Relaxed structures: Zn0.625Cd0.375S0.5625Se0.4375/In0.125Al0.875As0.6875P0.3125 on GaAs(110)

Each layer is strained to the substrate's lattice, and an alloy is one quasirandom cell.

Bulk In0.125Al0.875As0.6875P0.3125, strained in its (110) plane (14 Al, 11 As, 2 In and 5 P atoms), relaxed in r2SCAN+rVV10:
32
Lattice="7.9917 0 0 0 11.302 0 0 0 7.9925" pbc="T T T"
P 1.993 4.257 1.016
As 6.003 4.28 1.005
Al 0.057 5.667 1.015
As 2.087 9.768 1.004
Al 4.019 11.264 1.018
In 7.969 11.278 1.021
Al 3.944 5.63 1.058
P 5.9 9.848 1.108
As 3.983 1.435 2.983
Al 2.01 2.89 2.959
Al 5.982 2.866 3.007
P 3.994 7.043 2.993
P 7.99 7.06 2.983
Al 2.005 8.38 3.01
Al 5.98 8.407 2.969
As 0.013 1.524 3.081
Al 3.989 5.673 4.933
As 5.999 9.939 4.888
Al 0.021 0.021 4.978
Al 3.973 0.013 4.984
As 2.004 4.269 4.977
As 5.995 4.298 4.989
Al 0.016 5.709 4.977
As 1.99 9.853 4.987
As 0.006 1.502 6.916
As 3.995 1.412 7.013
Al 2.018 2.896 7.031
Al 5.977 2.871 6.984
P 0.092 6.974 7.003
As 3.899 6.952 6.994
Al 1.966 8.412 6.978
In 6.016 8.442 7.017

A superlattice of the two layers (28 Al, 22 As, 12 Cd, 4 In, 10 P, 18 S, 14 Se and 20 Zn atoms), relaxed in r2SCAN:
128
Lattice="7.9917 0 0 0 11.302 0 0 0 32.0759" pbc="T T T"
Cd 7.971 5.775 0.866
Zn 3.925 11.249 0.891
Zn 0.035 0.009 1.041
Se 2.083 4.184 0.963
Zn 4.015 5.718 1.047
S 1.972 9.835 0.995
Se 5.917 4.117 1.081
Se 5.989 9.894 1.134
Zn 2.025 8.412 2.934
Se 4.077 1.148 3.035
S 3.99 7.032 3.018
S 0.006 7.205 2.963
S 7.875 1.196 3.087
Cd 1.948 2.636 3.082
Zn 6.014 2.621 3.053
Zn 5.962 8.368 3.064
S 5.894 4.139 4.831
S 1.987 9.809 4.805
Zn 4.025 5.581 4.89
Cd 7.947 5.635 4.94
Zn 7.953 11.036 4.918
S 2.091 4.291 4.973
S 5.995 9.695 5.002
Zn 4.022 10.972 4.959
Cd 5.957 2.703 6.928
Se 3.976 0.993 7.007
Se 0.012 1.054 6.996
Cd 2.029 2.735 6.959
Se 4.111 6.894 6.995
S 7.903 7.097 6.992
Zn 6.02 8.418 6.965
Cd 2.016 8.489 6.983
Se 5.902 4.105 9.149
Se 2.071 4.25 9.089
Zn 4.031 5.68 9.148
Cd 7.929 5.752 9.114
Se 5.996 9.693 9.076
Zn 0.018 11.118 9.128
Zn 3.964 11.056 9.108
S 1.984 9.809 9.168
S 7.87 1.17 11.042
Se 4.096 1.128 11.12
Zn 6.023 2.62 11.093
S 3.992 7.044 11.076
Zn 2.032 8.418 11.053
Cd 1.95 2.625 11.152
S 0.014 7.215 11.163
Zn 5.965 8.368 11.15
S 5.899 4.139 12.865
Zn 4.027 5.536 12.899
S 1.987 9.816 12.918
Zn 7.954 11.053 12.916
S 2.099 4.266 13.064
Cd 7.954 5.602 13.112
S 6.011 9.685 13.104
Zn 4.031 10.972 13.08
Se 0.02 1.26 14.846
Se 4.116 6.876 15.011
Se 3.991 1.135 15.066
Cd 5.965 2.914 15.102
Cd 1.997 8.462 15.063
Cd 2.037 2.943 15.238
Zn 6.01 8.479 15.158
S 7.882 7.006 15.255
P 5.892 9.796 17.078
In 7.933 11.258 17.137
As 6.001 4.408 17.2
P 1.988 4.481 17.212
Al 0.014 5.795 17.221
Al 3.976 5.751 17.196
As 2.097 9.861 17.203
Al 4.056 11.252 17.166
As 3.994 1.542 19.045
As 0.015 1.628 19.116
Al 2.017 3.014 19.059
P 4 7.167 19.118
Al 5.981 8.52 19.058
Al 5.984 2.973 19.151
P 7.984 7.191 19.151
Al 2.005 8.487 19.178
Al 3.988 5.767 21.044
As 6 10.075 20.956
Al 0.029 0.148 21.059
Al 3.97 0.137 21.068
As 2.004 4.355 21.098
As 5.997 4.394 21.134
Al 0.019 5.802 21.102
As 1.993 9.977 21.131
As 0.007 1.603 23.025
As 3.997 1.518 23.106
Al 2.02 2.994 23.144
Al 5.979 2.97 23.121
P 0.096 7.093 23.099
As 3.901 7.062 23.099
Al 1.971 8.528 23.109
In 6.016 8.56 23.079
Al 4.026 0.067 25.098
In 7.97 0.084 25.143
P 1.994 4.371 25.101
As 6.009 4.388 25.125
Al 0.058 5.777 25.085
As 2.092 9.875 25.133
Al 3.949 5.737 25.16
P 5.901 9.949 25.177
As 3.99 1.566 27.038
Al 2.013 3.006 27.036
P -0.001 7.162 27.033
Al 5.98 8.503 27.034
Al 5.988 2.991 27.139
P 4 7.129 27.111
Al 2.011 8.472 27.129
As 0.017 1.64 27.211
As 6 10.08 28.913
Al 3.976 0.133 29.016
Al 0.025 5.818 29.012
Al 0.032 0.131 29.118
As 2.001 4.362 29.062
Al 3.982 5.784 29.083
As 2.01 9.977 29.087
As 6.003 4.395 29.158
P 0.119 7.191 30.912
Al 2.009 2.86 31.012
In 6.004 8.524 30.972
As 3.99 1.443 31.064
Al 5.987 2.846 31.079
As 3.885 7.082 31.142
Al 1.982 8.584 31.102
As 0.011 1.462 31.17
